Relaxed structures from a DFT study of the Si vacancy at the Si core of the basal 90° Shockley partial in SiC (P63mc)

They can include metastable forms and reference structures, such as a clean host or a free molecule. Learned potentials proposed many of the starting structures, and made any amorphous part.

The defect in the dipole's cell (C448Si447, charge -1, net moment 1 μB), relaxed in r2SCAN:
895
Lattice="19.5527 -20.1928 -1.5565 17.7566 20.1928 1.5522 0 0 12.3107" pbc="T T T"
C 8.89 -5.5 -0.064
C 17.556 -17.968 -0.01
Si 19.349 -17.345 -0.005
C 19.442 -15.451 -0.008
Si 15.927 -14.798 -0.005
Si 21.231 -14.826 -0.01
C 15.966 -12.906 -0.007
C 21.278 -12.923 -0.013
Si 14.201 -12.275 -0.01
Si 19.505 -12.29 -0.011
Si 24.849 -12.313 -0.02
C 14.204 -10.399 -0.012
C 19.519 -10.397 -0.012
C 24.864 -10.402 -0.015
Si 12.429 -9.787 -0.015
Si 17.741 -9.767 -0.012
Si 23.084 -9.756 -0.013
Si 28.432 -9.766 -0.016
C 12.414 -7.912 -0.02
C 17.724 -7.873 -0.013
C 23.08 -7.845 -0.012
C 28.443 -7.84 -0.009
Si 8.884 -7.349 -0.037
Si 14.174 -7.281 -0.014
Si 19.494 -7.24 -0.012
Si 24.864 -7.195 -0.012
Si 30.237 -7.218 -0.01
C 14.135 -5.403 -0.011
C 19.445 -5.35 -0.013
C 24.843 -5.284 -0.011
C 30.266 -5.312 -0.007
Si 10.646 -4.885 -0.021
Si 5.405 -4.81 -0.021
Si 15.881 -4.747 -0.01
Si 21.213 -4.704 -0.016
Si 32.079 -4.698 -0.001
Si 26.635 -4.604 0.019
C 10.655 -3.054 -0.01
C 5.485 -2.923 -0.018
C 15.782 -2.856 -0.004
C 21.104 -2.81 -0.024
C 32.164 -2.796 0.003
Si 13.997 -2.254 0
Si 3.783 -2.237 0.013
Si 19.286 -2.198 -0.015
Si 24.704 -2.105 -0.017
Si 30.378 -2.132 -0.001
C 13.795 -0.366 0.024
C 19.083 -0.313 -0.017
C 35.983 -0.305 0
C 26.607 -2.661 0.063
C 4.045 -0.345 0.075
Si 5.925 0.243 0.125
Si 11.998 0.228 0.069
Si 27.282 0.547 0.431
Si 9.408 0.204 1.202
C 8.07 -3.024 1.362
Si 25.143 0.536 1.389
C 8.968 2.094 1.412
C 20.215 -17.981 1.538
Si 22.025 -17.364 1.54
C 22.11 -15.468 1.531
C 16.799 -15.432 1.533
Si 23.911 -14.853 1.523
Si 18.574 -14.81 1.531
C 13.324 -12.877 1.531
C 18.619 -12.913 1.529
C 23.949 -12.942 1.521
Si 16.852 -12.282 1.528
Si 22.173 -12.297 1.526
C 11.55 -10.403 1.525
C 16.859 -10.397 1.527
C 22.19 -10.396 1.526
C 27.538 -10.415 1.522
Si 9.773 -9.8 1.521
Si 15.084 -9.775 1.526
Si 20.408 -9.762 1.527
Si 25.759 -9.757 1.524
C 9.766 -7.935 1.509
C 15.066 -7.89 1.524
C 20.395 -7.861 1.527
C 25.763 -7.835 1.527
Si 11.532 -7.321 1.524
Si 16.828 -7.255 1.526
Si 22.173 -7.223 1.526
Si 27.549 -7.189 1.531
C 6.255 -5.452 1.516
C 11.512 -5.46 1.528
C 16.78 -5.369 1.528
C 22.13 -5.327 1.524
C 27.559 -5.271 1.542
Si 8.029 -4.874 1.456
Si 13.246 -4.785 1.527
Si 18.536 -4.724 1.526
Si 23.907 -4.668 1.521
Si 29.385 -4.664 1.541
C 2.88 -2.869 1.544
C 13.173 -2.894 1.539
C 18.426 -2.831 1.526
C 23.805 -2.771 1.508
Si 6.369 -2.357 1.527
Si 11.4 -2.31 1.525
Si 16.624 -2.216 1.535
Si 21.969 -2.172 1.513
Si 33.108 -2.177 1.543
C 21.751 -0.289 1.489
C 33.332 -0.284 1.516
Si 19.936 0.329 1.516
Si 35.133 0.334 1.534
C 14.392 2.177 1.546
C 19.745 2.22 1.528
C 24.922 2.385 1.541
Si 5.172 2.795 1.546
Si 10.755 2.755 1.514
Si 16.167 2.819 1.539
Si 21.492 2.863 1.522
C 5.241 4.695 1.536
C 10.689 4.657 1.53
C 16.075 4.71 1.537
C 21.405 4.75 1.534
Si 7.051 5.305 1.508
Si 12.472 5.312 1.537
Si 17.846 5.353 1.536
Si 23.156 5.407 1.538
C 7.074 7.226 1.526
C 12.445 7.222 1.539
C 17.801 7.249 1.539
C 23.12 7.288 1.54
C 28.425 7.332 1.544
Si 10.654 7.849 1.537
Si 16.016 7.867 1.54
Si 21.345 7.888 1.539
Si 26.65 7.923 1.544
C 10.658 9.765 1.543
C 16.007 9.762 1.543
C 21.328 9.768 1.54
C 26.644 9.786 1.536
Si 14.229 10.399 1.544
Si 19.558 10.397 1.542
Si 24.868 10.388 1.537
C 14.25 12.305 1.549
C 19.57 12.288 1.545
C 24.866 12.257 1.534
Si 16.037 12.929 1.549
Si 21.345 12.901 1.542
C 21.386 14.783 1.544
C 29.456 -2.772 1.553
Si 27.672 -2.083 1.616
C 11.16 -0.421 1.591
C 1.328 -0.317 1.556
C 16.411 -0.331 1.551
Si 3.138 0.302 1.571
Si 14.585 0.284 1.578
Si 29.931 0.385 1.579
C 3.341 2.193 1.554
C 30.075 2.288 1.575
Si 31.84 2.891 1.557
Si 26.663 3.011 1.598
C 31.913 4.78 1.551
C 26.661 4.866 1.573
Si 28.422 5.466 1.551
C 16.09 14.823 1.553
Si 17.884 15.45 1.553
C 17.993 17.347 1.56
Si 16.24 17.993 1.56
C 6.74 -0.521 1.761
C 28.186 -0.243 1.825
C 8.275 -0.525 2.472
Si 8.808 -2.356 2.905
Si 8.883 -7.336 3.044
C 8.879 -5.475 3.019
Si 10.62 -4.829 3.048
Si 24.694 -2.115 3.03
C 24.412 -0.235 2.971
Si 22.578 0.361 3.026
Si 7.938 2.717 2.972
C 7.951 4.639 3.026
C 17.561 -17.965 3.077
Si 19.35 -17.342 3.077
C 19.443 -15.449 3.072
Si 15.942 -14.781 3.072
Si 21.231 -14.824 3.069
C 15.974 -12.895 3.069
C 21.277 -12.922 3.065
Si 14.205 -12.274 3.07
Si 19.506 -12.289 3.068
Si 24.851 -12.314 3.058
C 14.207 -10.4 3.067
C 19.519 -10.396 3.067
C 24.865 -10.403 3.063
Si 12.432 -9.791 3.064
Si 17.741 -9.766 3.067
Si 23.083 -9.758 3.065
Si 28.432 -9.764 3.064
C 12.421 -7.921 3.058
C 17.723 -7.873 3.066
C 23.078 -7.847 3.065
C 28.442 -7.837 3.072
Si 14.176 -7.282 3.062
Si 19.493 -7.24 3.066
Si 24.86 -7.199 3.065
Si 30.234 -7.21 3.079
C 14.139 -5.403 3.062
C 19.444 -5.35 3.065
C 24.835 -5.29 3.062
C 30.262 -5.296 3.092
Si 5.406 -4.815 3.066
Si 15.882 -4.745 3.067
Si 21.211 -4.704 3.062
Si 32.084 -4.7 3.082
Si 26.625 -4.621 3.07
C 5.49 -2.937 3.074
C 10.576 -2.934 3.055
C 15.781 -2.851 3.073
C 21.1 -2.81 3.055
C 32.177 -2.806 3.093
C 26.574 -2.695 3.071
Si 3.777 -2.247 3.084
Si 13.989 -2.247 3.082
Si 19.284 -2.197 3.063
Si 30.406 -2.111 3.093
C 13.712 -0.365 3.136
C 3.961 -0.349 3.115
C 19.081 -0.313 3.056
C 35.982 -0.302 3.087
C 30.818 -0.249 3.069
Si 5.757 0.24 3.149
Si 0.484 0.321 3.101
Si 17.273 0.311 3.076
Si 32.553 0.36 3.081
C 6.06 2.13 3.07
C 11.668 2.119 3.085
C 17.085 2.203 3.074
C 22.362 2.248 3.068
C 32.703 2.255 3.089
C 27.526 2.392 3.144
Si 13.462 2.78 3.086
Si 18.842 2.841 3.068
Si 24.078 2.933 3.084
Si 34.471 2.869 3.086
Si 29.274 3.006 3.102
C 13.382 4.678 3.078
C 18.749 4.729 3.073
C 24.031 4.807 3.089
C 29.296 4.861 3.086
Si 9.757 5.275 3.064
Si 15.164 5.332 3.078
Si 20.509 5.372 3.073
Si 31.064 5.439 3.088
Si 25.78 5.462 3.098
C 9.756 7.203 3.075
C 15.125 7.235 3.079
C 20.466 7.263 3.076
C 25.767 7.327 3.086
Si 7.975 7.859 3.069
Si 13.335 7.856 3.08
Si 18.687 7.877 3.078
Si 23.993 7.911 3.08
Si 29.308 7.925 3.082
C 13.333 9.761 3.083
C 18.672 9.765 3.08
C 23.982 9.778 3.076
Si 11.554 10.412 3.084
Si 16.899 10.398 3.082
Si 22.21 10.394 3.079
C 11.57 12.332 3.091
C 16.917 12.296 3.086
C 22.215 12.275 3.08
Si 13.365 12.946 3.089
Si 18.697 12.919 3.085
Si 23.989 12.872 3.073
C 13.411 14.844 3.094
C 18.749 14.809 3.089
Si 20.533 15.429 3.086
Si 15.217 15.466 3.094
C 15.321 17.363 3.099
Si 18.9 17.979 3.1
Si 11.83 0.219 3.185
Si 27.876 0.582 3.466
Si 8.337 0.213 4.294
C 8.056 -3.004 4.496
Si 29.963 0.549 4.525
C 8.794 2.08 4.503
C 20.211 -17.98 4.618
Si 22.02 -17.361 4.617
C 22.108 -15.466 4.608
C 16.795 -15.435 4.612
Si 23.91 -14.852 4.599
Si 18.572 -14.811 4.612
C 13.321 -12.883 4.608
C 18.618 -12.914 4.608
C 23.948 -12.941 4.598
Si 16.852 -12.282 4.61
Si 22.172 -12.298 4.604
C 11.55 -10.404 4.602
C 16.859 -10.396 4.607
C 22.189 -10.397 4.604
C 27.537 -10.415 4.599
Si 9.773 -9.803 4.597
Si 15.084 -9.773 4.605
Si 20.408 -9.762 4.606
Si 25.759 -9.756 4.602
C 9.767 -7.938 4.582
C 15.066 -7.888 4.603
C 20.395 -7.86 4.605
C 25.76 -7.834 4.605
Si 11.53 -7.32 4.588
Si 16.828 -7.255 4.605
Si 22.172 -7.222 4.604
Si 27.545 -7.182 4.611
C 6.255 -5.458 4.598
C 11.51 -5.454 4.581
C 16.78 -5.368 4.606
C 22.131 -5.325 4.603
C 27.535 -5.253 4.621
Si 8.02 -4.865 4.556
Si 13.253 -4.796 4.601
Si 18.537 -4.724 4.605
Si 23.91 -4.667 4.6
Si 29.336 -4.605 4.616
C 2.882 -2.863 4.625
C 13.187 -2.916 4.61
C 18.428 -2.83 4.606
C 23.818 -2.765 4.587
C 29.33 -2.63 4.62
Si 11.419 -2.363 4.624
Si 6.373 -2.298 4.61
Si 16.627 -2.216 4.612
Si 21.968 -2.169 4.593
Si 33.117 -2.174 4.625
C 16.428 -0.33 4.617
C 21.722 -0.289 4.57
C 33.351 -0.283 4.637
Si 14.612 0.286 4.636
Si 19.92 0.329 4.594
Si 35.14 0.337 4.635
Si 25.108 0.395 4.567
C 3.353 2.188 4.64
C 14.409 2.179 4.62
C 19.732 2.22 4.608
C 24.957 2.294 4.612
C 30.141 2.403 4.63
Si 10.686 2.682 4.598
Si 5.191 2.78 4.631
Si 16.175 2.822 4.616
Si 21.475 2.865 4.606
Si 31.885 2.94 4.629
C 10.655 4.616 4.609
C 5.248 4.685 4.617
C 16.08 4.711 4.615
C 21.398 4.752 4.612
C 31.937 4.814 4.624
C 26.655 4.858 4.635
Si 7.058 5.291 4.588
Si 12.455 5.292 4.614
Si 17.849 5.354 4.614
Si 23.144 5.42 4.617
Si 28.421 5.458 4.632
C 7.076 7.218 4.604
C 12.436 7.211 4.617
C 17.803 7.25 4.617
C 23.114 7.296 4.617
C 28.423 7.328 4.622
Si 10.652 7.85 4.614
Si 16.018 7.867 4.618
Si 21.342 7.892 4.617
Si 26.649 7.926 4.621
C 10.657 9.766 4.62
C 16.008 9.763 4.621
C 21.326 9.77 4.617
C 26.644 9.787 4.612
Si 14.23 10.401 4.622
Si 19.557 10.397 4.62
Si 24.868 10.391 4.614
C 14.251 12.307 4.627
C 19.569 12.288 4.623
C 24.866 12.262 4.611
Si 16.038 12.929 4.626
Si 21.344 12.901 4.62
C 16.092 14.823 4.631
C 21.384 14.782 4.623
Si 17.886 15.452 4.631
C 17.995 17.35 4.639
Si 16.242 17.994 4.64
Si 27.371 -2.06 4.667
C 6.59 -0.402 4.69
C 1.339 -0.316 4.653
C 26.848 -0.235 4.734
Si 3.163 0.298 4.673
Si 26.664 3 4.656
C 11.031 -0.534 4.835
C 9.485 -0.553 5.511
Si 8.975 -2.385 5.969
Si 15.922 -14.799 6.149
Si 21.229 -14.827 6.149
C 15.965 -12.907 6.146
C 21.277 -12.924 6.144
Si 14.201 -12.276 6.147
Si 19.504 -12.291 6.147
Si 24.848 -12.313 6.136
C 14.204 -10.399 6.143
C 19.519 -10.397 6.145
C 24.864 -10.402 6.141
Si 12.429 -9.788 6.141
Si 17.741 -9.767 6.146
Si 23.082 -9.758 6.143
Si 28.432 -9.764 6.139
C 12.414 -7.912 6.135
C 17.724 -7.872 6.144
C 23.076 -7.848 6.143
C 28.441 -7.837 6.146
Si 8.884 -7.35 6.119
Si 14.174 -7.281 6.142
Si 19.494 -7.24 6.144
Si 24.858 -7.201 6.144
Si 30.233 -7.21 6.14
C 8.89 -5.5 6.091
C 14.135 -5.403 6.144
C 19.445 -5.349 6.144
C 24.829 -5.294 6.147
C 30.258 -5.296 6.139
Si 10.646 -4.885 6.135
Si 5.405 -4.81 6.135
Si 15.882 -4.747 6.146
Si 21.213 -4.703 6.143
Si 32.073 -4.689 6.149
C 10.655 -3.054 6.145
C 5.485 -2.923 6.138
C 21.106 -2.806 6.14
C 32.151 -2.786 6.149
Si 19.286 -2.196 6.145
C 19.085 -0.31 6.15
C 24.269 -0.258 6.1
C 30.637 -0.208 6.131
Si 22.524 0.355 6.126
C 11.695 2.12 6.14
C 22.355 2.248 6.139
Si 7.949 2.721 6.091
Si 24.076 2.939 6.14
C 7.954 4.642 6.126
C 24.029 4.811 6.146
Si 9.758 5.279 6.144
Si 7.975 7.859 6.146
C 17.546 -17.969 6.16
Si 19.343 -17.346 6.158
C 19.439 -15.453 6.152
Si 26.616 -4.626 6.177
C 15.784 -2.855 6.151
C 26.55 -2.709 6.225
Si 13.998 -2.254 6.155
Si 3.782 -2.237 6.17
Si 24.657 -2.116 6.157
Si 30.358 -2.096 6.152
C 13.796 -0.366 6.179
C 4.044 -0.345 6.231
C 35.976 -0.302 6.178
Si 11.999 0.228 6.224
Si 0.472 0.322 6.183
Si 17.265 0.311 6.162
Si 32.466 0.373 6.154
C 6.092 2.139 6.186
C 17.082 2.202 6.158
C 32.685 2.258 6.17
C 27.509 2.39 6.183
Si 13.474 2.792 6.15
Si 18.842 2.839 6.153
Si 34.461 2.866 6.17
Si 29.259 2.964 6.173
C 13.386 4.685 6.153
C 18.749 4.727 6.154
C 29.289 4.836 6.167
Si 15.167 5.335 6.153
Si 20.51 5.372 6.154
Si 31.056 5.429 6.164
Si 25.781 5.462 6.169
C 9.757 7.205 6.152
C 15.126 7.237 6.156
C 20.466 7.263 6.156
C 25.765 7.33 6.157
Si 13.336 7.855 6.155
Si 18.687 7.877 6.157
Si 23.994 7.911 6.156
Si 29.308 7.923 6.162
C 13.334 9.76 6.159
C 18.672 9.765 6.159
C 23.981 9.779 6.154
Si 11.555 10.409 6.159
Si 16.899 10.398 6.161
Si 22.21 10.394 6.156
C 11.574 12.325 6.165
C 16.917 12.297 6.165
C 22.215 12.274 6.157
Si 13.367 12.946 6.168
Si 18.697 12.92 6.164
Si 23.99 12.869 6.152
C 13.414 14.843 6.174
C 18.749 14.81 6.168
Si 20.534 15.432 6.166
Si 15.218 15.465 6.172
C 15.326 17.362 6.179
Si 18.901 17.981 6.182
Si 5.924 0.243 6.28
Si 27.19 0.576 6.395
Si 9.408 0.204 7.356
C 8.07 -3.025 7.517
Si 8.029 -4.874 7.612
C 28.166 -0.339 7.554
Si 25.15 0.551 7.55
C 8.968 2.094 7.567
C 20.211 -17.983 7.696
Si 22.023 -17.365 7.697
C 22.108 -15.469 7.688
C 16.782 -15.442 7.69
Si 23.91 -14.854 7.679
Si 18.563 -14.816 7.689
C 13.324 -12.885 7.685
C 18.613 -12.917 7.685
C 23.948 -12.942 7.677
Si 16.846 -12.289 7.686
Si 22.172 -12.298 7.682
C 11.55 -10.406 7.68
C 16.857 -10.402 7.684
C 22.189 -10.397 7.682
C 27.538 -10.415 7.677
Si 9.773 -9.805 7.676
Si 15.083 -9.777 7.683
Si 20.408 -9.763 7.683
Si 25.759 -9.757 7.679
C 9.766 -7.938 7.665
C 15.066 -7.892 7.68
C 20.395 -7.862 7.683
C 25.762 -7.837 7.682
Si 11.531 -7.323 7.68
Si 16.828 -7.256 7.683
Si 22.173 -7.224 7.682
Si 27.548 -7.189 7.69
C 6.255 -5.452 7.671
C 11.512 -5.461 7.683
C 16.779 -5.37 7.684
C 22.129 -5.328 7.683
C 27.555 -5.272 7.7
Si 13.246 -4.785 7.682
Si 18.536 -4.724 7.683
Si 23.907 -4.67 7.687
Si 29.381 -4.665 7.694
C 2.88 -2.869 7.7
C 13.173 -2.894 7.694
C 18.426 -2.831 7.684
C 23.804 -2.773 7.694
C 29.446 -2.78 7.7
Si 6.369 -2.357 7.683
Si 11.4 -2.31 7.679
Si 16.624 -2.216 7.692
Si 21.969 -2.171 7.687
Si 33.087 -2.174 7.698
Si 27.647 -2.095 7.718
C 11.16 -0.421 7.746
C 1.329 -0.317 7.717
C 16.41 -0.331 7.709
C 21.743 -0.288 7.691
C 33.277 -0.279 7.714
Si 3.138 0.302 7.729
Si 14.585 0.284 7.735
Si 19.932 0.33 7.695
Si 35.105 0.335 7.713
Si 29.818 0.424 7.718
C 3.341 2.193 7.712
C 14.392 2.177 7.702
C 19.745 2.221 7.692
C 30.059 2.297 7.708
C 24.923 2.39 7.678
Si 5.172 2.795 7.702
Si 10.756 2.755 7.669
Si 16.167 2.819 7.697
Si 21.492 2.865 7.688
Si 31.82 2.892 7.706
C 5.241 4.695 7.693
C 10.689 4.657 7.685
C 16.075 4.71 7.694
C 21.406 4.751 7.694
C 31.91 4.78 7.702
C 26.653 4.875 7.696
Si 7.051 5.305 7.664
Si 12.472 5.312 7.692
Si 17.847 5.353 7.693
Si 23.158 5.407 7.698
Si 28.419 5.456 7.709
C 7.074 7.226 7.682
C 12.444 7.222 7.695
C 17.801 7.249 7.695
C 23.122 7.288 7.697
C 28.426 7.329 7.698
Si 10.654 7.849 7.692
Si 16.016 7.867 7.696
Si 21.346 7.888 7.695
Si 26.651 7.918 7.699
C 10.657 9.766 7.697
C 16.007 9.762 7.699
C 21.329 9.768 7.695
C 26.644 9.783 7.691
Si 14.229 10.399 7.7
Si 19.559 10.397 7.698
Si 24.868 10.387 7.693
C 14.25 12.306 7.705
C 19.57 12.288 7.701
C 24.866 12.256 7.689
Si 16.037 12.929 7.705
Si 21.345 12.901 7.698
C 16.09 14.824 7.711
C 21.386 14.784 7.7
Si 17.884 15.451 7.709
C 17.992 17.348 7.718
Si 16.239 17.995 7.72
Si 26.682 3.002 7.755
C 6.741 -0.521 7.916
C 8.276 -0.525 8.627
Si 8.808 -2.356 9.06
Si 7.938 2.717 9.127
C 17.542 -17.97 9.229
Si 19.339 -17.347 9.23
C 19.436 -15.453 9.226
Si 15.914 -14.806 9.228
Si 21.227 -14.827 9.224
C 15.963 -12.912 9.225
C 21.275 -12.924 9.221
Si 14.2 -12.28 9.224
Si 19.502 -12.292 9.223
Si 24.851 -12.315 9.213
C 14.206 -10.404 9.222
C 19.518 -10.398 9.222
C 24.866 -10.403 9.218
Si 12.431 -9.793 9.218
Si 17.74 -9.769 9.222
Si 23.085 -9.756 9.22
Si 28.432 -9.765 9.219
C 12.42 -7.923 9.213
C 17.723 -7.875 9.222
C 23.082 -7.844 9.221
C 28.442 -7.84 9.228
Si 8.884 -7.337 9.199
Si 14.176 -7.283 9.217
Si 19.493 -7.241 9.222
Si 24.866 -7.195 9.221
Si 30.235 -7.218 9.23
C 8.879 -5.476 9.174
C 14.138 -5.404 9.217
C 19.443 -5.351 9.222
C 24.848 -5.284 9.221
C 30.263 -5.313 9.24
Si 5.406 -4.816 9.221
Si 10.62 -4.829 9.203
Si 15.88 -4.745 9.223
Si 21.211 -4.706 9.221
Si 32.075 -4.697 9.234
Si 26.644 -4.604 9.238
C 5.491 -2.938 9.229
C 10.576 -2.934 9.21
C 15.779 -2.852 9.228
C 21.098 -2.814 9.22
C 32.156 -2.795 9.242
Si 3.778 -2.247 9.239
Si 13.988 -2.247 9.237
Si 19.283 -2.199 9.224
Si 24.741 -2.11 9.202
Si 30.366 -2.129 9.247
C 19.075 -0.315 9.224
C 35.973 -0.304 9.246
C 24.541 -0.225 9.159
Si 17.271 0.311 9.237
Si 22.634 0.369 9.208
C 6.062 2.13 9.225
C 11.667 2.119 9.24
C 17.086 2.203 9.233
C 22.387 2.25 9.227
C 27.492 2.421 9.234
Si 13.461 2.78 9.242
Si 18.844 2.842 9.228
Si 24.11 2.933 9.239
Si 29.186 2.949 9.235
Si 34.435 2.859 9.247
C 7.951 4.639 9.181
C 13.381 4.678 9.233
C 18.75 4.729 9.231
C 24.043 4.807 9.245
C 29.297 4.839 9.24
Si 9.757 5.275 9.219
Si 15.163 5.332 9.234
Si 20.512 5.373 9.231
Si 31.048 5.424 9.24
C 9.757 7.203 9.23
C 15.124 7.235 9.235
C 20.467 7.263 9.233
C 25.772 7.319 9.242
Si 7.975 7.859 9.224
Si 13.335 7.856 9.236
Si 18.688 7.877 9.234
Si 24 7.906 9.236
Si 29.309 7.918 9.238
C 13.333 9.762 9.238
C 18.673 9.765 9.236
C 23.984 9.775 9.232
Si 11.553 10.413 9.236
Si 16.899 10.398 9.238
Si 22.213 10.392 9.234
C 11.569 12.333 9.24
C 16.917 12.297 9.242
C 22.216 12.274 9.235
Si 13.363 12.949 9.242
Si 18.697 12.919 9.241
Si 23.99 12.871 9.228
C 13.405 14.85 9.246
C 18.749 14.809 9.245
Si 20.533 15.429 9.242
Si 15.211 15.469 9.248
C 26.624 -2.656 9.253
C 13.71 -0.366 9.291
C 3.964 -0.35 9.27
C 30.578 -0.238 9.279
Si 5.759 0.24 9.304
Si 11.829 0.219 9.34
Si 0.479 0.319 9.258
Si 32.416 0.361 9.264
C 32.647 2.245 9.251
Si 25.8 5.445 9.253
C 15.308 17.369 9.254
Si 18.899 17.98 9.257
Si 8.338 0.213 10.449
C 9.767 -7.939 10.738
Si 11.53 -7.32 10.743
C 11.51 -5.455 10.736
Si 8.02 -4.865 10.71
C 8.056 -3.004 10.651
C 23.838 -2.762 10.742
Si 21.983 -2.173 10.747
C 21.749 -0.292 10.722
Si 19.935 0.328 10.748
Si 25.386 0.462 10.691
C 8.794 2.08 10.658
Si 7.058 5.291 10.743
C 20.211 -17.981 10.767
Si 22.021 -17.362 10.769
C 22.108 -15.467 10.761
C 16.784 -15.442 10.766
Si 23.91 -14.852 10.753
Si 18.565 -14.815 10.765
C 13.32 -12.889 10.765
C 18.614 -12.917 10.763
C 23.948 -12.941 10.752
Si 16.847 -12.288 10.762
Si 22.173 -12.297 10.758
C 11.55 -10.405 10.758
C 16.857 -10.401 10.761
C 22.19 -10.396 10.759
C 27.538 -10.416 10.755
Si 9.774 -9.804 10.751
Si 15.083 -9.775 10.759
Si 20.409 -9.762 10.76
Si 25.76 -9.756 10.757
C 15.065 -7.889 10.758
C 20.397 -7.86 10.76
C 25.763 -7.835 10.761
Si 16.827 -7.256 10.76
Si 22.176 -7.221 10.759
Si 27.546 -7.183 10.767
C 6.256 -5.458 10.753
C 16.778 -5.37 10.761
C 22.137 -5.324 10.758
C 27.546 -5.257 10.78
Si 13.252 -4.796 10.756
Si 18.535 -4.726 10.76
Si 23.919 -4.662 10.755
Si 29.356 -4.638 10.775
C 2.883 -2.864 10.779
C 13.187 -2.916 10.765
C 18.423 -2.833 10.761
C 29.385 -2.713 10.785
Si 11.419 -2.363 10.78
Si 6.373 -2.298 10.765
Si 16.624 -2.217 10.767
Si 33.103 -2.178 10.776
Si 27.539 -2.028 10.835
C 6.591 -0.402 10.846
C 1.344 -0.318 10.803
C 16.422 -0.331 10.773
C 33.302 -0.287 10.776
Si 3.166 0.297 10.827
Si 14.609 0.286 10.792
Si 35.112 0.333 10.781
Si 29.603 0.45 10.768
C 3.355 2.187 10.794
C 14.408 2.179 10.775
C 19.745 2.22 10.763
C 24.996 2.309 10.771
C 30.007 2.301 10.792
Si 10.686 2.682 10.753
Si 5.192 2.78 10.785
Si 16.174 2.822 10.771
Si 21.492 2.865 10.761
Si 31.79 2.881 10.784
Si 26.722 2.957 10.766
C 10.655 4.616 10.764
C 5.249 4.685 10.772
C 16.079 4.712 10.771
C 21.405 4.752 10.768
C 26.67 4.845 10.804
C 31.898 4.772 10.782
Si 12.455 5.292 10.769
Si 17.849 5.355 10.77
Si 23.155 5.417 10.772
Si 28.426 5.445 10.78
C 7.077 7.218 10.759
C 12.436 7.211 10.772
C 17.802 7.25 10.772
C 23.119 7.294 10.774
C 28.428 7.321 10.779
Si 10.652 7.85 10.769
Si 16.017 7.868 10.773
Si 21.345 7.891 10.772
Si 26.654 7.916 10.778
C 10.657 9.766 10.774
C 16.007 9.763 10.776
C 21.328 9.769 10.773
C 26.645 9.781 10.769
Si 14.23 10.401 10.776
Si 19.558 10.397 10.775
Si 24.87 10.388 10.77
C 14.249 12.308 10.78
C 19.569 12.288 10.778
C 24.867 12.26 10.766
Si 16.037 12.931 10.781
Si 21.345 12.9 10.775
C 16.089 14.826 10.785
C 21.385 14.781 10.778
Si 17.884 15.452 10.785
C 17.99 17.35 10.793
Si 16.235 17.994 10.794
C 11.03 -0.534 10.99
C 27.559 -0.168 11.048
C 9.485 -0.553 11.667
Si 8.975 -2.385 12.125
C 24.388 -0.242 12.183
Si 22.592 0.356 12.242
Si 7.949 2.721 12.246
C 30.585 -0.24 12.274
Si 0.475 0.321 12.328
Si 17.265 0.31 12.313
Si 32.435 0.359 12.295
C 6.092 2.139 12.341
C 11.694 2.12 12.296
C 17.084 2.202 12.311
C 22.38 2.247 12.291
C 32.654 2.244 12.316
Si 13.473 2.792 12.305
Si 18.844 2.839 12.304
Si 24.102 2.937 12.292
Si 34.442 2.859 12.318
C 7.955 4.642 12.281
C 13.386 4.685 12.308
C 18.75 4.728 12.307
C 24.039 4.808 12.305
C 29.288 4.828 12.332
Si 9.758 5.279 12.299
Si 15.166 5.335 12.308
Si 20.511 5.372 12.307
Si 25.794 5.448 12.324
Si 31.049 5.421 12.322
C 9.758 7.205 12.307
C 15.126 7.237 12.311
C 20.466 7.263 12.31
C 25.77 7.32 12.32
Si 7.976 7.859 12.302
Si 13.336 7.855 12.31
Si 18.687 7.877 12.311
Si 23.998 7.907 12.313
Si 29.308 7.922 12.314
C 13.335 9.759 12.313
C 18.672 9.765 12.314
C 23.983 9.776 12.309
Si 11.556 10.408 12.315
Si 16.898 10.398 12.315
Si 22.212 10.392 12.311
C 11.574 12.321 12.321
C 16.916 12.297 12.319
C 22.216 12.273 12.313
Si 13.366 12.946 12.321
Si 18.697 12.919 12.318
Si 23.991 12.868 12.307
C 13.412 14.845 12.326
C 18.748 14.81 12.322
Si 20.534 15.431 12.32
Si 15.215 15.466 12.326
C 15.317 17.365 12.332
Si 18.901 17.98 12.335
C 27.501 2.382 12.403
Si 29.237 2.954 12.352
